Relaxed structures from a DFT study of Ru at the coincidence interface of Rh(111) with β-Si3N4(0001)

They can include metastable forms and reference structures, such as a clean host or a free molecule. Learned potentials proposed many of the starting structures, and made any amorphous part.

A periodic cell (N96Rh124RuSi72), relaxed in r2SCAN with the first 67 atoms held:
293
Lattice="13.4368 0 0 -6.7184 11.6366 0 0 0 22.7301" pbc="T T T"
Rh 10.272 2.327 1.402
Rh 6.217 4.758 1.366
Rh -0.51 6.887 1.366
Rh 3.595 9.337 1.402
Rh -5.709 11.634 1.366
Rh -0.433 11.614 1.402
Rh -0.466 2.345 1.535
Rh 4.921 2.306 1.535
Rh 8.904 4.659 1.485
Rh 2.261 6.991 1.535
Rh -1.768 9.264 1.485
Rh 6.298 9.356 1.485
Rh 11.728 0.051 1.618
Rh 7.529 2.377 1.618
Rh 0.896 9.215 1.618
Rh 3.647 0.031 1.661
Rh 8.957 0.002 1.681
Rh 2.267 2.318 1.717
Rh -1.8 4.586 1.661
Rh 0.871 4.637 1.717
Rh 3.578 4.687 1.717
Rh -3.114 6.835 1.651
Rh 4.869 7.025 1.661
Rh 7.474 7.039 1.651
Rh -4.362 9.404 1.651
N 11.208 1.064 20.898
N 2.041 1.397 20.892
N 6.912 1.42 20.898
N 4.489 4.951 20.892
N 0.186 5.294 20.892
N 8.804 5.269 20.897
N -2.246 8.872 20.897
N 6.876 9.138 20.897
N 2.033 9.158 20.898
Si 5.164 1.6 20.961
Si -1.199 2.488 20.961
Si 9.484 3.67 20.998
Si -1.53 5.523 21.014
Si 5.545 6.323 21.014
Si 2.751 7.554 20.961
Si 5.152 9.348 20.998
Si -1.201 10.26 20.998
Si -4.018 11.432 21.014
N -2.229 3.908 21.07
N 4.496 7.736 21.07
N -2.269 11.634 21.07
N 2.239 3.881 22.198
N 8.957 0.002 22.286
Si 10.708 0.246 22.33
Si 7.87 1.396 22.33
Si 1.521 2.25 22.301
N -0.155 2.424 22.279
N 4.697 2.535 22.279
Si 4.01 4.075 22.301
Si 1.185 5.318 22.301
N 2.175 6.682 22.279
N -4.48 7.76 22.282
Si 1.574 10 22.33
N 9.006 2.753 22.417
Si 8.342 6.039 22.371
N 6.59 6.101 22.415
N -1.86 6.539 22.415
Si -2.683 8.087 22.371
Si 7.775 9.152 22.371
N 4.597 10.22 22.417
N -0.169 10.305 22.417
N -4.733 10.638 22.415
Rh 6.285 1.534 3.692
Rh 11.62 1.555 3.685
Rh 8.927 6.186 3.75
Rh -3.103 8.52 3.749
Rh 2.25 8.559 3.692
Rh 7.608 8.572 3.75
Rh 0.881 1.532 3.762
Rh 3.624 1.557 3.818
Rh 8.955 1.564 3.796
Rh -0.47 3.84 3.828
Rh 4.949 3.88 3.765
Rh 7.603 3.889 3.807
Rh 10.297 3.859 3.804
Rh -1.782 6.194 3.792
Rh 0.88 6.223 3.754
Rh 3.559 6.247 3.826
Rh 6.253 6.204 3.793
Rh -0.451 8.521 3.807
Rh 4.909 8.551 3.797
Rh -4.473 10.878 3.793
Rh -1.773 10.87 3.804
Rh 0.883 10.855 3.796
Rh 3.594 10.859 3.801
Rh 6.283 10.866 3.809
Rh 2.239 3.877 3.875
Rh 10.31 0.766 5.949
Rh -4.48 7.759 5.882
Rh 2.226 0.79 5.952
Rh 4.949 0.789 5.976
Rh 7.621 0.791 5.953
Rh 12.974 0.781 5.977
Rh 0.875 3.106 6.014
Rh 3.593 3.084 6.015
Rh 6.276 3.088 5.984
Rh 8.966 3.115 5.993
Rh 11.642 3.076 5.989
Rh -0.428 5.439 5.953
Rh 2.252 5.448 6.01
Rh 4.923 5.412 5.953
Rh 7.604 5.428 5.966
Rh 10.294 5.433 5.964
Rh -1.784 7.754 5.968
Rh 0.905 7.764 5.966
Rh 3.563 7.775 5.987
Rh 6.274 7.765 5.962
Rh -5.819 10.095 5.97
Rh -3.132 10.082 5.967
Rh -0.459 10.086 5.989
Rh 2.223 10.082 5.955
Rh 4.931 10.076 5.992
Rh 0.876 0.012 8.133
Rh 3.561 0.03 8.098
Rh 8.957 0 8.14
Rh 6.272 4.631 8.137
Rh -1.751 4.668 8.1
Rh 4.918 6.945 8.097
Rh -3.175 7.004 8.134
Rh -0.428 7 8.13
Rh 7.652 7.007 8.129
Rh -4.479 9.264 8.136
Rh 6.283 0.043 8.165
Rh 2.228 2.325 8.167
Rh 10.34 2.308 8.154
Rh 7.651 2.38 8.193
Rh 3.59 4.647 8.163
Rh 0.9 4.668 8.165
Rh 8.994 4.673 8.181
Rh -1.831 9.33 8.18
Rh 0.835 9.326 8.209
Rh 3.554 9.289 8.152
Rh 6.267 9.272 8.182
Rh 4.949 11.589 8.186
Rh -0.427 2.323 8.273
Rh 4.923 2.345 8.27
Rh 2.227 6.971 8.267
Rh 6.336 6.204 10.182
Rh -1.821 6.269 10.184
Rh -4.514 10.808 10.181
Ru 0.884 10.906 10.228
Rh 9.001 1.544 10.329
Rh 10.474 3.844 10.296
Rh 2.242 3.877 10.297
Rh 4.811 8.408 10.296
Rh 3.555 10.818 10.325
Rh -1.825 11.027 10.304
Rh 11.639 1.406 10.362
Rh 6.408 1.61 10.368
Rh 2.111 8.614 10.365
Rh 6.268 10.78 10.447
Rh 0.934 1.469 10.512
Rh 3.552 1.703 10.512
Rh -0.295 3.831 10.516
Rh 4.98 3.95 10.509
Rh 7.688 3.914 10.463
Rh 3.468 6.098 10.516
Rh 0.808 6.22 10.509
Rh 8.991 6.211 10.459
Rh 7.598 8.501 10.474
Rh -3.153 8.559 10.469
Rh -0.499 8.602 10.451
N 2.077 1.363 12.281
Si 9.309 3.688 12.328
N 4.491 4.994 12.277
N 0.141 5.271 12.277
N 8.629 5.273 12.283
Si -1.582 5.555 12.315
Si 5.596 6.346 12.313
N -2.194 8.715 12.299
N 6.969 9.269 12.291
Si 5.26 9.483 12.328
Si -1.155 10.082 12.34
Si -4.027 11.365 12.316
N 11.236 1.208 12.391
N 6.767 1.353 12.395
Si 5.077 1.553 12.37
Si -1.191 2.577 12.368
N 11.077 3.946 12.383
Si 2.823 7.498 12.369
N 4.593 7.824 12.383
N 2.146 9.06 12.392
N -2.247 11.495 12.388
N 2.237 3.877 13.586
N 2.237 11.634 13.617
Si 10.697 0.241 13.676
Si 7.875 1.382 13.679
Si 1.557 2.276 13.678
Si 3.963 4.088 13.676
Si 1.19 5.266 13.676
Si 8.226 6.161 13.71
N 8.949 7.75 13.67
Si -2.751 7.919 13.72
Si 7.939 9.175 13.716
Si 1.576 10.005 13.68
N -0.175 2.507 13.771
N 4.632 2.473 13.771
N 8.874 2.826 13.754
N -2.04 6.345 13.785
N 6.509 6.342 13.782
N 2.254 6.652 13.771
N -0.176 10.146 13.755
N 4.73 10.291 13.754
N -4.485 10.575 13.786
N 4.483 4.908 15.15
N 11.196 1.041 15.169
N 2.007 1.416 15.151
N 6.932 1.417 15.17
Si 5.19 1.611 15.186
Si -1.202 2.452 15.186
Si 9.431 3.683 15.177
N 11.188 3.867 15.156
N 0.22 5.308 15.151
N 8.72 5.293 15.161
Si -1.532 5.474 15.195
Si 5.503 6.342 15.193
Si 2.722 7.568 15.186
N 4.47 7.767 15.155
N -2.236 8.784 15.166
N 2.019 9.173 15.17
N 6.939 9.188 15.165
Si 5.19 9.38 15.177
Si -1.195 10.204 15.179
Si -3.982 11.451 15.195
N -2.231 11.634 15.156
N 8.956 -0.001 16.592
Si 10.702 0.192 16.599
Si 7.916 1.415 16.6
Si 1.528 2.267 16.595
N -0.223 2.441 16.622
N 4.711 2.466 16.622
N 8.939 2.849 16.626
N 2.237 3.878 16.579
Si 3.986 4.069 16.595
Si 1.197 5.297 16.595
Si 8.245 6.147 16.606
N -2.007 6.34 16.634
N 6.491 6.322 16.632
N 2.223 6.726 16.622
N 8.955 7.756 16.606
Si -2.733 7.946 16.61
Si 7.916 9.176 16.609
Si 1.531 10.027 16.6
N -0.223 10.195 16.626
N 4.714 10.225 16.625
N -4.492 10.607 16.635
N 11.21 1.026 18.046
N 2 1.408 18.041
N 6.94 1.439 18.047
N 4.496 4.908 18.04
N 0.217 5.32 18.041
N 8.72 5.289 18.049
N 2 9.171 18.046
Si 5.187 1.608 18.063
Si -1.203 2.46 18.062
Si 9.449 3.687 18.074
N 11.195 3.881 18.087
Si -1.535 5.492 18.087
Si 5.521 6.339 18.085
Si 2.73 7.568 18.062
N 4.479 7.757 18.086
N -2.225 8.788 18.051
N 6.935 9.195 18.051
Si 5.184 9.367 18.074
Si -1.202 10.22 18.075
Si -3.992 11.442 18.087
N -2.243 11.635 18.087
N 8.957 0.001 19.509
Si 10.706 0.184 19.481
Si 7.924 1.424 19.481
Si 1.523 2.268 19.476
N -0.227 2.452 19.494
N 4.707 2.459 19.494
N 8.961 2.844 19.524
N 2.238 3.88 19.49
Si 3.991 4.066 19.476
Si 1.2 5.305 19.476
Si 8.257 6.145 19.492
N 6.507 6.318 19.532
N -2.009 6.358 19.533
N 2.234 6.728 19.495
N -4.481 7.759 19.514
Si -2.733 7.959 19.494
Si 7.909 9.171 19.493
Si 1.522 10.032 19.481
N -0.226 10.22 19.524
N 4.698 10.212 19.524
N -4.503 10.6 19.533

A slab (N96Rh124RuSi72), relaxed in r2SCAN with the first 67 atoms held:
293
Lattice="13.4368 0 0 -6.7184 11.6366 0 0 0 34" pbc="T T F"
N 11.208 1.063 15.329
N 2.041 1.396 15.323
N 6.912 1.42 15.329
N 4.489 4.951 15.323
N 0.187 5.293 15.323
N 8.804 5.268 15.328
N -2.246 8.872 15.328
N 6.876 9.137 15.328
N 2.033 9.157 15.329
Si 5.164 1.599 15.392
Si -1.199 2.487 15.392
Si 9.484 3.669 15.429
Si -1.53 5.523 15.445
Si 5.546 6.323 15.445
Si 2.751 7.554 15.392
Si 5.152 9.348 15.429
Si -1.201 10.26 15.429
Si -4.018 11.432 15.445
N -2.229 3.907 15.501
N 4.496 7.736 15.501
N -2.269 11.634 15.501
N 2.239 3.88 16.629
N 8.957 0.001 16.717
Si 1.521 2.249 16.732
N -0.155 2.424 16.71
N 4.697 2.535 16.71
Si 4.01 4.074 16.732
Si 1.185 5.317 16.732
N 2.175 6.682 16.71
N -4.48 7.759 16.713
Si 10.708 0.245 16.761
Si 7.87 1.396 16.761
N 9.006 2.753 16.848
Si 8.342 6.039 16.802
N 6.59 6.101 16.846
N -1.86 6.539 16.846
Si -2.683 8.087 16.802
Si 7.775 9.151 16.802
Si 1.574 9.999 16.761
N 4.597 10.22 16.848
N -0.169 10.304 16.848
N -4.733 10.638 16.846
Rh 6.217 4.757 18.527
Rh -0.51 6.887 18.527
Rh -5.709 11.633 18.527
Rh 10.272 2.327 18.563
Rh 8.904 4.658 18.646
Rh -1.767 9.263 18.646
Rh 3.595 9.336 18.563
Rh 6.298 9.356 18.646
Rh -0.433 11.614 18.563
Rh -0.466 2.344 18.696
Rh 4.921 2.306 18.696
Rh 2.261 6.99 18.696
Rh 3.647 0.03 18.823
Rh 8.957 0.001 18.842
Rh 11.728 0.05 18.779
Rh 7.529 2.376 18.779
Rh -1.799 4.586 18.823
Rh -3.114 6.835 18.813
Rh 4.869 7.025 18.823
Rh 7.474 7.038 18.813
Rh 0.896 9.214 18.779
Rh -4.362 9.404 18.813
Rh 2.267 2.317 18.878
Rh 0.871 4.637 18.878
Rh 3.578 4.686 18.878
N 4.478 -0.001 6.501
N -2.242 3.881 6.501
N 4.48 7.76 6.501
N 11.188 1.04 6.7
N 2.023 1.425 6.702
N 6.942 1.415 6.7
N 4.473 4.921 6.702
N 0.22 5.294 6.702
N 8.74 5.308 6.707
N -2.248 8.797 6.707
N 2.022 9.186 6.7
N 6.943 9.173 6.707
Si 5.36 1.446 6.943
Si 12.006 2.394 6.943
Si 2.786 7.801 6.942
Si 2.787 0.041 6.951
Si 9.504 3.922 6.95
Si -1.36 5.326 6.951
Si 5.29 6.275 6.951
Si 5.361 9.204 6.95
Si -1.43 10.151 6.95
N 8.957 0.001 8.094
Si 10.697 0.184 8.063
Si 7.928 1.417 8.063
Si 1.528 2.28 8.064
N 2.239 3.88 8.095
Si 3.98 4.064 8.064
Si 1.209 5.296 8.064
Si 8.245 6.16 8.07
N -4.48 7.759 8.101
Si -2.739 7.942 8.07
Si 7.929 9.175 8.07
Si 1.527 10.039 8.063
N 4.665 2.42 8.158
N -0.239 2.508 8.159
N 9.008 2.833 8.166
N -2.054 6.299 8.169
N 6.48 6.388 8.169
N 2.289 6.712 8.158
N 4.666 10.179 8.166
N -0.239 10.266 8.166
N -4.429 10.59 8.169
N 4.478 0.001 9.572
N 11.225 0.995 9.582
N 1.965 1.418 9.584
N 6.963 1.469 9.582
Si 5.214 1.614 9.627
Si -1.211 2.436 9.627
Si 9.432 3.711 9.636
N -2.241 3.88 9.572
N 4.508 4.875 9.584
N 0.243 5.347 9.584
N 8.684 5.298 9.59
Si -1.506 5.494 9.639
Si 5.508 6.316 9.639
Si 2.713 7.59 9.627
N 4.478 7.759 9.572
N -2.212 8.753 9.59
N 1.965 9.177 9.582
N 6.963 9.226 9.59
Si 5.214 9.372 9.636
Si -1.211 10.194 9.636
Si -4.005 11.467 9.639
N 8.957 0.001 11.034
Si 10.702 0.186 11.024
Si 7.925 1.42 11.024
Si 1.527 2.274 11.025
N 2.239 3.88 11.038
Si 3.985 4.066 11.025
Si 1.204 5.299 11.025
Si 8.246 6.154 11.032
N -4.48 7.759 11.043
Si -2.734 7.946 11.032
Si 7.923 9.177 11.032
Si 1.526 10.035 11.024
N -0.227 2.453 11.05
N 4.707 2.458 11.05
N 8.956 2.85 11.063
N -2.011 6.339 11.067
N 6.493 6.332 11.067
N 2.236 6.729 11.05
N -0.227 10.212 11.063
N 4.707 10.215 11.063
N -4.483 10.606 11.067
N 4.475 -0.001 12.518
N 11.213 1.024 12.472
N 1.995 1.408 12.472
N 6.943 1.444 12.472
Si 5.189 1.607 12.495
Si -1.205 2.461 12.495
Si 9.451 3.693 12.512
N -2.24 3.884 12.518
N 4.501 4.905 12.472
N 0.22 5.326 12.472
N 8.72 5.292 12.479
Si -1.53 5.494 12.52
Si 5.521 6.337 12.52
Si 2.732 7.572 12.495
N 4.481 7.757 12.518
N -2.224 8.787 12.48
N 1.997 9.173 12.472
N 6.939 9.198 12.479
Si 5.189 9.364 12.512
Si -1.205 10.22 12.512
Si -3.993 11.446 12.52
N 8.957 0.001 13.941
Si 10.706 0.185 13.91
Si 7.924 1.424 13.91
Si 1.523 2.269 13.908
N -0.227 2.453 13.924
N 4.707 2.458 13.924
N 2.239 3.88 13.928
Si 3.992 4.066 13.908
Si 1.202 5.305 13.908
Si 8.258 6.146 13.923
N 2.235 6.729 13.924
N -4.48 7.759 13.948
Si -2.733 7.96 13.923
Si 7.91 9.171 13.923
Si 1.524 10.032 13.91
N 8.962 2.844 13.956
N 6.508 6.319 13.964
N -2.008 6.358 13.964
N -0.225 10.221 13.956
N 4.698 10.213 13.956
N -4.502 10.6 13.964
Rh 6.281 1.528 20.847
Rh 11.622 1.547 20.846
Rh 2.25 8.551 20.846
Rh 0.889 1.524 20.924
Rh 4.948 3.884 20.923
Rh 0.877 6.218 20.923
Rh 8.921 6.185 20.914
Rh -3.104 8.508 20.913
Rh 4.915 8.555 20.95
Rh 7.617 8.569 20.912
Rh 3.632 1.54 20.981
Rh 8.953 1.554 20.961
Rh -0.48 3.836 20.981
Rh 2.238 3.872 21.033
Rh 7.598 3.889 20.964
Rh 10.287 3.851 20.953
Rh -1.785 6.183 20.962
Rh 3.564 6.249 20.981
Rh 6.25 6.204 20.963
Rh -0.452 8.508 20.965
Rh 0.89 10.849 20.96
Rh -4.468 10.874 20.962
Rh -1.766 10.855 20.954
Rh 3.591 10.857 20.963
Rh 6.29 10.864 20.967
Rh -0.444 0.771 23.135
Rh 2.244 0.773 23.149
Rh 4.946 0.772 23.142
Rh 7.628 0.768 23.141
Rh 10.291 0.76 23.141
Rh 6.267 3.101 23.135
Rh 8.947 3.107 23.141
Rh 11.635 3.08 23.144
Rh -0.449 5.419 23.149
Rh 4.921 5.428 23.149
Rh 10.29 5.415 23.131
Rh 0.891 7.749 23.135
Rh 3.572 7.77 23.141
Rh 6.267 7.767 23.129
Rh 8.957 7.752 23.092
Rh -3.122 10.074 23.131
Rh -0.453 10.066 23.142
Rh 2.234 10.092 23.142
Rh 4.941 10.085 23.143
Rh 0.886 3.098 23.168
Rh 3.586 3.09 23.168
Rh 2.244 5.434 23.167
Rh 7.595 5.433 23.152
Rh -1.79 7.733 23.152
Rh -5.806 10.091 23.155
Rh -0.462 2.316 25.314
Rh 2.241 2.32 25.338
Rh 4.937 2.313 25.313
Rh 7.618 2.305 25.322
Rh 10.286 2.306 25.303
Rh -1.797 4.643 25.322
Rh 0.894 4.646 25.338
Rh 3.58 4.649 25.336
Rh 6.266 4.643 25.321
Rh 8.954 4.645 25.317
Rh -3.143 6.972 25.297
Rh -0.443 6.976 25.321
Rh 2.241 6.989 25.312
Rh 4.925 6.981 25.321
Rh 7.614 6.985 25.297
Rh -4.472 9.299 25.299
Rh -1.788 9.301 25.318
Rh 0.906 9.316 25.322
Rh 3.577 9.322 25.303
Rh 6.27 9.306 25.319
Rh -5.826 11.635 25.322
Rh -3.131 11.627 25.322
Rh -0.43 11.626 25.302
Ru 2.239 11.629 25.336
Rh 4.911 11.634 25.322
Rh 0.894 1.546 27.474
Rh 3.588 1.542 27.478
Rh 6.269 1.544 27.478
Rh 8.956 1.533 27.465
Rh 11.642 1.551 27.478
Rh -0.457 3.872 27.479
Rh 2.239 3.876 27.492
Rh 4.928 3.874 27.473
Rh 7.612 3.879 27.474
Rh 10.298 3.878 27.472
Rh -1.79 6.205 27.457
Rh 0.896 6.207 27.472
Rh 3.585 6.21 27.477
Rh 6.271 6.201 27.458
Rh 8.956 6.204 27.458
Rh -3.138 8.528 27.459
Rh -0.451 8.528 27.475
Rh 2.243 8.531 27.477
Rh 4.929 8.531 27.472
Rh 7.616 8.528 27.46
Rh -4.482 10.858 27.46
Rh -1.793 10.854 27.472
Rh 0.909 10.864 27.465
Rh 3.571 10.866 27.466
Rh 6.273 10.857 27.475

A slab (N96Rh124RuSi72), relaxed in r2SCAN with the first 67 atoms held:
293
Lattice="13.4368 0 0 -6.7184 11.6366 0 0 0 34" pbc="T T F"
N 11.208 1.063 15.329
N 2.041 1.396 15.323
N 6.912 1.42 15.329
N 4.489 4.951 15.323
N 0.187 5.293 15.323
N 8.804 5.268 15.328
N -2.246 8.872 15.328
N 6.876 9.137 15.328
N 2.033 9.157 15.329
Si 5.164 1.599 15.392
Si -1.199 2.487 15.392
Si 9.484 3.669 15.429
Si -1.53 5.523 15.445
Si 5.546 6.323 15.445
Si 2.751 7.554 15.392
Si 5.152 9.348 15.429
Si -1.201 10.26 15.429
Si -4.018 11.432 15.445
N -2.229 3.907 15.501
N 4.496 7.736 15.501
N -2.269 11.634 15.501
N 2.239 3.88 16.629
N 8.957 0.001 16.717
Si 1.521 2.249 16.732
N -0.155 2.424 16.71
N 4.697 2.535 16.71
Si 4.01 4.074 16.732
Si 1.185 5.317 16.732
N 2.175 6.682 16.71
N -4.48 7.759 16.713
Si 10.708 0.245 16.761
Si 7.87 1.396 16.761
N 9.006 2.753 16.848
Si 8.342 6.039 16.802
N 6.59 6.101 16.846
N -1.86 6.539 16.846
Si -2.683 8.087 16.802
Si 7.775 9.151 16.802
Si 1.574 9.999 16.761
N 4.597 10.22 16.848
N -0.169 10.304 16.848
N -4.733 10.638 16.846
Rh 6.217 4.757 18.527
Rh -0.51 6.887 18.527
Rh -5.709 11.633 18.527
Rh 10.272 2.327 18.563
Rh 8.904 4.658 18.646
Rh -1.767 9.263 18.646
Rh 3.595 9.336 18.563
Rh 6.298 9.356 18.646
Rh -0.433 11.614 18.563
Rh -0.466 2.344 18.696
Rh 4.921 2.306 18.696
Rh 2.261 6.99 18.696
Rh 3.647 0.03 18.823
Rh 8.957 0.001 18.842
Rh 11.728 0.05 18.779
Rh 7.529 2.376 18.779
Rh -1.799 4.586 18.823
Rh -3.114 6.835 18.813
Rh 4.869 7.025 18.823
Rh 7.474 7.038 18.813
Rh 0.896 9.214 18.779
Rh -4.362 9.404 18.813
Rh 2.267 2.317 18.878
Rh 0.871 4.637 18.878
Rh 3.578 4.686 18.878
N 4.478 -0.001 6.502
N 11.195 3.881 6.502
N 4.48 7.76 6.502
N 11.188 1.04 6.701
N 2.023 1.425 6.703
N 6.942 1.414 6.701
N 4.473 4.921 6.703
N 0.22 5.294 6.703
N 8.74 5.308 6.708
N -2.248 8.797 6.708
N 2.022 9.186 6.701
N 6.943 9.172 6.708
Si 5.36 1.446 6.943
Si 12.006 2.394 6.944
Si 2.786 7.801 6.943
Si 2.787 0.04 6.952
Si 9.504 3.922 6.951
Si -1.36 5.326 6.952
Si 5.29 6.275 6.952
Si 5.361 9.204 6.95
Si -1.43 10.151 6.951
N 8.957 0.001 8.094
Si 10.698 0.184 8.064
Si 7.928 1.417 8.064
Si 1.528 2.28 8.065
N 2.239 3.88 8.095
Si 3.98 4.064 8.065
Si 1.209 5.296 8.065
Si 8.245 6.16 8.071
N -4.48 7.759 8.102
Si -2.739 7.942 8.071
Si 7.929 9.175 8.071
Si 1.527 10.039 8.064
N 4.666 2.42 8.159
N -0.239 2.508 8.159
N 9.008 2.833 8.166
N -2.054 6.299 8.169
N 6.48 6.388 8.17
N 2.289 6.712 8.159
N 4.666 10.178 8.166
N -0.239 10.266 8.166
N -4.429 10.59 8.17
N 4.478 0.001 9.572
N 11.225 0.994 9.583
N 1.965 1.418 9.584
N 6.963 1.469 9.583
Si 5.214 1.614 9.627
Si -1.211 2.436 9.627
Si 9.432 3.711 9.637
N -2.241 3.88 9.572
N 4.508 4.875 9.584
N 0.243 5.348 9.584
N 8.683 5.298 9.59
Si -1.506 5.494 9.64
Si 5.509 6.316 9.64
Si 2.713 7.59 9.627
N 4.479 7.759 9.572
N -2.211 8.753 9.59
N 1.965 9.177 9.583
N 6.963 9.226 9.59
Si 5.214 9.372 9.636
Si -1.211 10.194 9.637
Si -4.005 11.467 9.64
N 8.957 0.001 11.034
Si 10.702 0.186 11.025
Si 7.925 1.42 11.025
Si 1.527 2.274 11.025
N 2.239 3.88 11.037
Si 3.985 4.066 11.025
Si 1.204 5.299 11.025
Si 8.246 6.154 11.033
N -4.479 7.759 11.044
Si -2.735 7.946 11.033
Si 7.923 9.177 11.033
Si 1.526 10.034 11.025
N -0.227 2.454 11.051
N 4.707 2.458 11.051
N 8.956 2.85 11.064
N -2.012 6.339 11.068
N 6.493 6.332 11.067
N 2.236 6.729 11.051
N -0.228 10.212 11.064
N 4.707 10.215 11.064
N -4.483 10.606 11.068
N 4.475 -0.001 12.518
N 11.213 1.024 12.472
N 1.995 1.408 12.473
N 6.943 1.444 12.472
Si 5.189 1.607 12.495
Si -1.205 2.461 12.495
Si 9.451 3.693 12.513
N -2.24 3.884 12.518
N 4.501 4.905 12.473
N 0.22 5.327 12.473
N 8.72 5.291 12.48
Si -1.53 5.494 12.521
Si 5.521 6.337 12.521
Si 2.732 7.572 12.495
N 4.481 7.757 12.518
N -2.224 8.787 12.48
N 1.997 9.172 12.472
N 6.939 9.199 12.48
Si 5.189 9.364 12.513
Si -1.205 10.22 12.513
Si -3.993 11.446 12.521
N 8.957 0.001 13.941
Si 10.706 0.185 13.911
Si 7.924 1.424 13.911
Si 1.523 2.269 13.908
N -0.227 2.453 13.924
N 4.707 2.458 13.924
N 2.239 3.88 13.927
Si 3.992 4.066 13.908
Si 1.202 5.305 13.908
Si 8.258 6.146 13.924
N 2.236 6.729 13.924
N -4.48 7.759 13.948
Si -2.733 7.96 13.924
Si 7.91 9.171 13.924
Si 1.524 10.032 13.911
N 8.962 2.843 13.956
N 6.509 6.32 13.964
N -2.009 6.358 13.964
N -0.225 10.221 13.956
N 4.698 10.213 13.956
N -4.502 10.599 13.964
Rh 6.286 1.523 20.846
Rh 11.618 1.544 20.849
Rh 2.248 8.557 20.846
Rh 0.89 1.524 20.922
Rh 4.948 3.884 20.922
Rh 0.877 6.216 20.922
Rh 8.921 6.185 20.915
Rh -3.1 8.509 20.907
Rh 4.915 8.553 20.95
Rh 7.617 8.569 20.913
Rh 3.631 1.54 20.979
Rh 8.953 1.555 20.959
Rh -0.479 3.837 20.98
Rh 2.238 3.872 21.032
Rh 7.598 3.89 20.964
Rh 10.287 3.852 20.952
Rh -1.786 6.183 20.963
Rh 3.565 6.248 20.98
Rh 6.25 6.205 20.964
Rh -0.453 8.507 20.965
Rh 0.889 10.849 20.959
Rh -4.468 10.872 20.964
Rh -1.767 10.855 20.955
Rh 3.593 10.857 20.961
Rh 6.292 10.863 20.966
Rh -0.441 0.771 23.134
Rh 2.244 0.772 23.15
Rh 4.943 0.771 23.14
Rh 7.615 0.774 23.129
Rh 10.302 0.766 23.128
Rh 6.266 3.101 23.126
Rh 8.946 3.104 23.145
Rh 11.636 3.082 23.143
Rh -0.45 5.419 23.149
Rh 4.921 5.428 23.149
Rh 10.287 5.416 23.132
Rh 0.89 7.746 23.134
Rh -4.477 7.753 23.086
Rh 3.572 7.768 23.134
Rh 6.269 7.767 23.13
Rh -3.122 10.073 23.132
Rh -0.45 10.068 23.146
Rh 2.233 10.078 23.13
Rh 4.938 10.084 23.147
Rh 0.886 3.098 23.167
Rh 3.586 3.09 23.167
Rh 2.245 5.433 23.165
Rh 7.594 5.434 23.154
Rh -1.791 7.733 23.152
Rh -5.806 10.089 23.156
Rh -0.459 2.317 25.312
Rh 2.241 2.319 25.34
Rh 4.934 2.316 25.31
Rh 7.609 2.317 25.322
Rh 10.293 2.317 25.305
Rh -1.799 4.643 25.326
Rh 0.893 4.646 25.34
Rh 3.575 4.647 25.336
Rh 6.267 4.646 25.336
Rh 8.957 4.644 25.319
Rh -3.146 6.971 25.297
Rh -0.444 6.976 25.325
Rh 2.242 6.986 25.31
Rh 4.927 6.981 25.338
Rh 7.61 6.983 25.315
Rh -4.473 9.296 25.298
Rh -1.791 9.298 25.323
Rh 0.901 9.302 25.327
Rh 3.583 9.308 25.303
Rh 6.271 9.31 25.32
Rh -5.827 11.634 25.326
Rh -3.128 11.626 25.326
Rh -0.444 11.629 25.307
Rh 2.238 11.629 25.314
Rh 4.922 11.634 25.326
Ru 6.271 6.202 27.394
Rh 0.894 1.548 27.476
Rh 3.584 1.54 27.481
Rh 6.27 1.549 27.471
Rh 8.957 1.541 27.471
Rh 11.639 1.551 27.472
Rh -0.456 3.873 27.482
Rh 2.242 3.878 27.493
Rh 4.933 3.89 27.481
Rh 7.603 3.893 27.484
Rh 10.293 3.879 27.476
Rh -1.787 6.205 27.462
Rh 0.89 6.204 27.476
Rh 3.602 6.206 27.484
Rh 8.938 6.203 27.466
Rh -3.145 8.524 27.461
Rh -0.449 8.527 27.48
Rh 2.248 8.529 27.471
Rh 4.937 8.518 27.481
Rh 7.607 8.516 27.469
Rh -4.48 10.861 27.464
Rh -1.792 10.855 27.477
Rh 0.899 10.857 27.472
Rh 3.577 10.865 27.474
Rh 6.27 10.854 27.479
